Relaxed structures from a DFT study of one Cl atom on free-standing graphene with a six-atom hole (one ring) whose 6 rim atoms each carry one H

They can include metastable forms, forms that only their symmetry keeps from distorting, and reference structures, such as a clean host or a free molecule. Many lattices were held, and may come from another functional. Learned potentials proposed many of the starting structures, and made any amorphous part.

A sheet (66 C, 1 Cl and 6 H atoms, net moment 1 μB), relaxed in r2SCAN+rVV10:
73
Lattice="14.7365 0 0 -7.3683 12.7622 0 0 0 14" pbc="T T F"
H 1.634 0.944 5.814
C 11.047 0.722 6.042
H 13.166 0.909 6.014
C 12.231 1.445 6.038
C -1.229 4.97 6.018
C 1.226 4.978 6.049
C 11.047 4.966 6.038
C -2.461 5.675 6.009
C -0.002 5.677 6.01
C 9.82 5.671 6.049
C -2.459 7.089 5.993
C -0.001 7.096 5.987
C 2.456 7.095 6.018
C 9.823 7.085 6.038
C -3.685 7.796 6.01
C -1.227 7.8 5.981
C 1.225 7.802 5.991
C 3.679 7.796 6.027
C -3.679 9.214 6.019
C -1.224 9.214 5.987
C 1.224 9.215 5.989
C 3.677 9.215 6.015
C 6.148 9.207 6.044
C -2.454 9.924 6.011
C 0 9.923 5.991
C 2.453 9.925 6.003
C 4.898 9.93 6.033
C 7.366 9.87 6.04
H 7.369 10.948 6.016
C -2.445 11.337 6.049
C 0.003 11.343 6.018
C 2.45 11.34 6.014
C 4.863 11.316 6.048
C 3.68 12.04 6.033
C 1.222 12.052 6.026
C 6.142 0.702 6.101
C 8.588 0.707 6.056
C 7.364 1.413 6.089
C 9.815 1.421 6.056
C 7.363 2.834 6.108
C 9.818 2.835 6.064
C 12.265 2.831 6.054
C -0.003 2.891 6.139
C 6.13 3.54 6.137
C 8.585 3.544 6.083
C 11.043 3.547 6.053
C -1.217 3.552 6.063
C 1.224 3.561 6.122
C 3.678 4.97 6.102
C 6.136 4.961 6.109
C 8.589 4.959 6.076
C 2.455 5.679 6.054
C 4.905 5.673 6.09
C 7.36 5.664 6.083
C 4.906 7.085 6.057
C 7.364 7.086 6.065
C 6.137 7.791 6.058
C 8.592 7.791 6.054
C 8.584 9.207 6.054
C -4.901 9.934 6.064
C -4.867 11.316 6.138
H 5.796 11.855 6.085
C -3.674 12.043 6.122
C -1.223 12.051 6.053
C 3.706 0.697 6.206
C 4.907 1.408 6.173
H 0.001 1.819 6.25
C 4.909 2.835 6.182
C 2.456 2.862 6.206
C 3.672 3.547 6.173
H -5.794 11.855 6.249
C 2.437 1.408 6.381
Cl 1.833 1.06 8.186

A sheet (66 C, 1 Cl and 6 H atoms), relaxed in r2SCAN+rVV10:
73
Lattice="14.7365 0 0 -7.3683 12.7622 0 0 0 14" pbc="T T F"
C 3.684 0.723 6.125
C 6.143 0.71 6.103
C 8.593 0.709 6.102
C 11.052 0.721 6.122
C 2.495 1.442 6.138
C 4.915 1.422 6.111
C 7.366 1.417 6.1
C 9.818 1.422 6.107
C 12.241 1.44 6.134
C 2.467 2.832 6.128
C 4.914 2.837 6.108
C 7.368 2.838 6.099
C 9.821 2.837 6.104
C 12.269 2.829 6.123
C -0.001 2.883 6.137
C 3.688 3.548 6.114
C 6.142 3.548 6.102
C 8.592 3.547 6.099
C 11.046 3.547 6.108
C -1.219 3.553 6.125
C 1.217 3.554 6.128
C -1.228 4.969 6.111
C 1.226 4.969 6.114
C 3.685 4.966 6.107
C 6.141 4.962 6.101
C 8.594 4.961 6.099
C 11.051 4.966 6.103
C -2.459 5.676 6.104
C -0.002 5.675 6.109
C 2.457 5.676 6.108
C 4.91 5.673 6.103
C 7.366 5.668 6.101
C 9.823 5.673 6.1
C -2.458 7.089 6.101
C -0.001 7.094 6.103
C 2.456 7.09 6.104
C 4.909 7.086 6.106
C 7.368 7.087 6.107
C 9.824 7.087 6.103
C -3.685 7.797 6.103
C -1.228 7.801 6.101
C 1.224 7.801 6.102
C 3.68 7.796 6.106
C 6.139 7.794 6.111
C 8.594 7.794 6.109
C -3.68 9.215 6.108
C -1.226 9.216 6.1
C 1.224 9.215 6.102
C 3.678 9.215 6.111
C 6.149 9.209 6.124
C 8.584 9.209 6.123
C -4.903 9.933 6.122
C -2.456 9.925 6.105
C -0.002 9.924 6.1
C 2.452 9.925 6.107
C 4.899 9.931 6.124
C 7.366 9.88 6.134
C -4.875 11.322 6.133
C -2.453 11.341 6.109
C 0 11.345 6.101
C 2.45 11.341 6.109
C 4.871 11.32 6.133
C -3.686 12.041 6.123
C 3.681 12.04 6.123
C -1.227 12.054 6.103
C 1.223 12.053 6.103
H 1.563 0.904 6.209
H 13.173 0.902 6.209
H -0.001 1.806 6.206
H 7.367 10.956 6.203
H -5.807 11.86 6.205
H 5.803 11.859 6.202
Cl 7.366 12.76 7.901

A sheet (66 C and 6 H atoms), relaxed in r2SCAN+rVV10:
72
Lattice="14.7365 0 0 -7.3683 12.7622 0 0 0 14" pbc="T T F"
C 3.687 0.723 7.001
C 6.144 0.708 6.994
C 8.59 0.708 6.993
C 11.047 0.723 7
H 1.571 0.908 7.008
H 13.164 0.908 7.008
C 2.504 1.447 7.004
C 4.917 1.422 6.996
C 7.367 1.416 6.993
C 9.817 1.422 6.996
C 12.23 1.446 7.004
H -0.001 1.816 7.007
C 2.469 2.833 7.001
C 4.913 2.837 6.995
C 7.367 2.84 6.992
C 9.821 2.837 6.994
C 12.266 2.833 7.001
C -0.001 2.893 7.004
C 3.69 3.548 6.997
C 6.144 3.548 6.992
C 8.59 3.548 6.992
C 11.045 3.548 6.996
C -1.22 3.556 7.001
C 1.217 3.555 7.001
C -1.228 4.97 6.996
C 1.226 4.971 6.997
C 3.685 4.968 6.995
C 6.142 4.961 6.992
C 8.592 4.961 6.992
C 11.049 4.968 6.994
C -2.461 5.677 6.994
C -0.001 5.675 6.995
C 2.458 5.677 6.995
C 4.909 5.673 6.993
C 7.367 5.667 6.992
C 9.825 5.673 6.993
C -2.459 7.089 6.993
C -0.001 7.096 6.993
C 2.457 7.089 6.993
C 4.908 7.086 6.994
C 7.367 7.088 6.994
C 9.826 7.086 6.994
C -3.683 7.794 6.994
C -1.226 7.801 6.992
C 1.223 7.801 6.993
C 3.68 7.794 6.994
C 6.14 7.792 6.996
C 8.594 7.792 6.996
C -3.679 9.215 6.995
C -1.224 9.214 6.992
C 1.222 9.214 6.992
C 3.676 9.214 6.996
C 6.149 9.207 7
C 8.585 9.207 7
C -4.9 9.93 7
C -2.456 9.925 6.994
C -0.002 9.923 6.992
C 2.453 9.925 6.995
C 4.897 9.93 7
C 7.367 9.869 7.002
H 7.367 10.947 7.005
C -4.865 11.316 7.004
C -2.452 11.34 6.996
C -0.001 11.346 6.992
C 2.449 11.34 6.996
C 4.862 11.316 7.002
H -5.798 11.855 7.008
H 5.795 11.854 7.004
C -3.682 12.04 7.001
C 3.679 12.04 7
C -1.224 12.054 6.994
C 1.221 12.054 6.994
